Relaxed surfaces of SrCaO4 (P4/mmm)

Miller indices refer to the conventional cell with roughly a = 3.5 Å, c = 6.5 Å. A slab's termination, or an adsorbate's site, needn't be the most stable one. Unless it was free, the lattice is the bulk crystal's, which may come from another functional.

A (001) slab (2 Ca, 8 O and 2 Sr atoms), relaxed in r2SCAN with the first 6 atoms held:
12
Lattice="3.422 0 0 0 3.422 0 0 0 26.8756" pbc="T T F"
O 1.711 1.711 11.02
Sr 0 0 11.77
O 1.711 1.711 12.519
O 0 0 14.356
Ca 1.711 1.711 15.098
O 0 0 15.839
O 0 0 7.686
Ca 1.711 1.711 8.517
O 0 0 9.185
O 1.711 1.711 17.668
Sr 0 0 18.389
O 1.711 1.711 19.177

A (110) slab (5 Ca, 20 O and 5 Sr atoms), relaxed in r2SCAN with the first 6 atoms held:
30
Lattice="4.8394 0 0 0 6.6565 0 0 0 25.0788" pbc="T T F"
Sr 0 0 12.539
O 2.42 0.75 12.539
O 0 2.587 12.539
Ca 2.42 3.328 12.539
O 0 4.07 12.539
O 2.42 5.907 12.539
Sr 0 0 7.633
O 2.42 0.753 7.595
O 2.42 5.903 7.595
O 0 2.585 7.92
Ca 2.42 3.328 7.942
O 0 4.071 7.92
Sr 2.42 0 10.068
O 0 0.748 10.071
O 0 5.909 10.071
O 2.42 2.587 10.19
Ca 0 3.328 10.181
O 2.42 4.07 10.19
O 2.42 2.587 14.889
Ca 0 3.328 14.898
O 2.42 4.07 14.889
Sr 2.42 0 15.011
O 0 0.748 15.008
O 0 5.909 15.008
Ca 2.42 3.328 17.137
O 0 2.585 17.158
O 0 4.071 17.158
Sr 0 0 17.446
O 2.42 0.753 17.483
O 2.42 5.903 17.483

A (111) slab (5 Ca, 20 O and 5 Sr atoms), relaxed in r2SCAN with the first 12 atoms held:
30
Lattice="4.8394 0 0 2.4197 7.0826 0 0 0 26.1429" pbc="T T F"
O 4.839 7.034 11.114
Ca 4.839 0.648 11.367
O 2.42 1.345 11.621
O 4.839 3.072 12.248
Sr 2.42 3.776 12.504
O 4.839 4.48 12.76
O 2.42 6.207 13.388
Ca 4.839 6.904 13.641
O 4.839 0.518 13.895
O 2.42 2.245 14.522
Sr 4.839 2.949 14.778
O 2.42 3.654 15.034
O 4.839 5.355 7.385
Sr 2.42 6 7.754
O 4.839 1.42 8.06
O 4.839 6.415 8.441
Ca 2.42 1.511 9.091
O 2.42 3.922 9.23
O 4.839 1.763 9.503
Sr 4.839 4.396 9.863
O 2.42 5.035 10.247
O 4.839 5.634 15.621
Ca 2.42 6.378 16.119
O 4.839 6.785 16.573
O 4.839 1.544 16.764
Sr 2.42 2.162 17.124
O 2.42 4.615 17.547
O 4.839 2.756 17.602
Ca 4.839 4.98 17.953
O 2.42 5.791 18.468

A (113) slab (7 Ca, 28 O and 7 Sr atoms), relaxed in r2SCAN with the first 16 atoms held:
42
Lattice="4.8394 0 0 2.4197 9.849 0 0 0 27.1287" pbc="T T F"
Sr 4.839 8.998 11.523
O 4.839 2.68 11.794
O 2.42 9.504 12.076
Ca 2.42 3.181 12.341
O 4.839 6.708 12.606
O 4.839 3.682 12.887
Sr 2.42 7.214 13.159
O 2.42 0.897 13.43
O 4.839 7.721 13.711
Ca 4.839 1.398 13.976
O 2.42 4.924 14.241
O 2.42 1.899 14.523
Sr 4.839 5.431 14.794
O 2.42 8.962 15.065
O 2.42 5.937 15.346
Ca 4.839 9.464 15.612
O 4.839 2.07 7.62
Sr 2.42 2.739 8.085
O 4.839 3.177 8.624
O 4.839 6.497 8.568
O 2.42 0.538 9.336
Ca 2.42 6.902 9.381
O 2.42 4.691 9.645
Sr 4.839 1.097 9.93
O 4.839 6.995 9.979
O 2.42 1.655 10.347
Ca 4.839 4.771 10.264
O 2.42 8.589 10.9
O 2.42 5.136 11.071
O 4.839 0.151 16.109
O 4.839 3.501 16.41
O 4.839 7.108 16.674
Sr 2.42 3.819 16.995
Ca 2.42 7.604 17.009
O 2.42 1.43 17.3
O 4.839 8.273 17.613
O 4.839 4.028 17.821
Sr 4.839 1.548 18.106
O 2.42 5.81 18.412
O 2.42 1.907 18.729
Ca 4.839 6.223 18.784
O 2.42 7.038 19.259
